Relaxed surfaces of Sc3MgAl (Cmcm)

Miller indices refer to the conventional cell with roughly a = 4.8 Å, b = 18.3 Å, c = 4.8 Å. A slab's termination, or an adsorbate's site, needn't be the most stable one. Unless it was free, the lattice is the bulk crystal's, which may come from another functional.

A (0 12 1) slab (14 Al, 14 Mg and 42 Sc atoms), relaxed in PBEsol:
70
Lattice="4.7465 0 0 -2.3732 29.9701 0 0 0 28.4494" pbc="T T F"
Sc 0 2.358 7.766
Sc 2.373 4.4 8.502
Al 2.373 29.542 8.747
Mg 2.373 1.452 9.14
Sc 0 6.66 9.11
Sc 2.373 26.754 9.49
Sc 2.373 8.882 9.797
Al 0 3.952 10.12
Mg 2.373 23.804 10.225
Sc 0 28.727 10.248
Sc 0 11.109 10.484
Mg 2.373 6.142 10.819
Sc 0 1.19 11.035
Al 0 25.948 11.022
Sc 2.373 13.361 11.189
Sc 2.373 20.866 11.256
Al 0 8.359 11.482
Sc 2.373 3.301 11.72
Sc 0 15.614 11.887
Sc 0 23.073 12.032
Mg 2.373 28.339 12.022
Mg 2.373 10.6 12.154
Sc 0 5.58 12.494
Sc 2.373 17.832 12.601
Al 2.373 0.511 12.732
Al 0 12.828 12.841
Sc 2.373 25.399 12.77
Sc 2.373 7.848 13.209
Sc 0 20.135 13.238
Mg 0 2.792 13.5
Mg 2.373 15.063 13.554
Sc 0 27.653 13.691
Sc 0 10.067 13.882
Sc 2.373 22.354 13.906
Al 2.373 5.042 14.156
Al 0 17.306 14.293
Sc -2.373 29.964 14.543
Sc 2.373 12.281 14.567
Sc 0 24.665 14.759
Mg 0 7.285 14.895
Mg 2.373 19.556 14.95
Sc 2.373 2.213 15.211
Sc 0 14.5 15.241
Al 2.373 9.52 15.609
Al 0 21.837 15.717
Sc 2.373 26.919 15.679
Sc 0 4.516 15.848
Sc 2.373 16.768 15.955
Mg 0 11.748 16.295
Mg 2.373 23.979 16.427
Sc 0 29.245 16.417
Sc 2.373 6.734 16.562
Sc 0 19.046 16.729
Al 2.373 13.989 16.967
Sc 0 1.482 17.194
Sc 0 8.987 17.26
Sc 2.373 21.158 17.415
Al 0 26.37 17.427
Mg 0 16.206 17.63
Sc 2.373 11.239 17.965
Sc 0 23.591 18.201
Mg 2.373 28.514 18.224
Al 2.373 18.396 18.329
Sc 0 13.465 18.652
Sc 2.373 25.564 18.959
Sc 2.373 15.687 19.34
Mg 0 20.896 19.309
Al 2.373 22.776 19.702
Sc 0 17.947 19.948
Sc 2.373 19.989 20.684

A (101) slab (14 Al, 14 Mg and 42 Sc atoms), relaxed in PBEsol:
70
Lattice="6.7103 0 0 0 18.7899 0 0 0 24.9654" pbc="T T F"
Mg 4.196 12.209 7.173
Mg 0.841 15.976 7.173
Sc 0.842 4.697 7.509
Sc 4.197 4.698 7.509
Sc 4.253 0.99 7.564
Sc 0.787 1.123 7.555
Sc 4.142 8.272 7.555
Sc 0.898 8.405 7.564
Al 0.832 12.18 7.557
Al 4.187 16.005 7.557
Sc 2.512 14.086 8.96
Sc 5.867 14.099 8.96
Mg 2.545 2.866 9.128
Al 5.854 2.929 9.139
Al 2.499 6.466 9.139
Mg 5.9 6.528 9.128
Sc 2.554 10.511 9.183
Sc 5.84 10.475 9.183
Sc 2.485 17.71 9.183
Sc 5.909 17.674 9.183
Sc 4.207 1.029 10.794
Sc 0.827 1.064 10.795
Sc 0.842 4.688 10.799
Sc 4.197 4.707 10.799
Sc 4.182 8.331 10.795
Sc 0.852 8.366 10.794
Mg 0.825 12.366 10.76
Al 4.204 12.398 10.796
Al 0.849 15.787 10.796
Mg 4.18 15.819 10.76
Al 2.515 2.921 12.483
Mg 5.87 2.887 12.483
Mg 2.515 6.508 12.483
Al 5.87 6.474 12.483
Sc 2.515 10.536 12.483
Sc 5.87 10.527 12.483
Sc 2.515 14.082 12.483
Sc 5.87 14.103 12.483
Sc 5.87 17.648 12.483
Sc 2.515 17.658 12.483
Sc 0.822 1.029 14.172
Sc 4.202 1.064 14.171
Sc 0.832 4.707 14.167
Sc 4.187 4.688 14.167
Sc 0.847 8.331 14.171
Sc 4.177 8.366 14.172
Al 0.825 12.398 14.17
Mg 4.205 12.366 14.205
Mg 0.85 15.819 14.205
Al 4.18 15.787 14.17
Mg 2.484 2.866 15.838
Al 5.886 2.929 15.826
Al 2.531 6.466 15.826
Mg 5.839 6.528 15.838
Sc 2.475 10.511 15.782
Sc 5.9 10.475 15.782
Sc 2.545 17.71 15.782
Sc 5.831 17.674 15.782
Sc 2.517 14.086 16.005
Sc 5.872 14.099 16.005
Sc 0.776 0.99 17.402
Sc 4.242 1.123 17.411
Sc 0.887 8.272 17.411
Sc 4.131 8.405 17.402
Al 4.197 12.18 17.408
Al 0.842 16.005 17.408
Sc 0.832 4.698 17.456
Sc 4.187 4.697 17.456
Mg 0.834 12.209 17.792
Mg 4.189 15.976 17.792
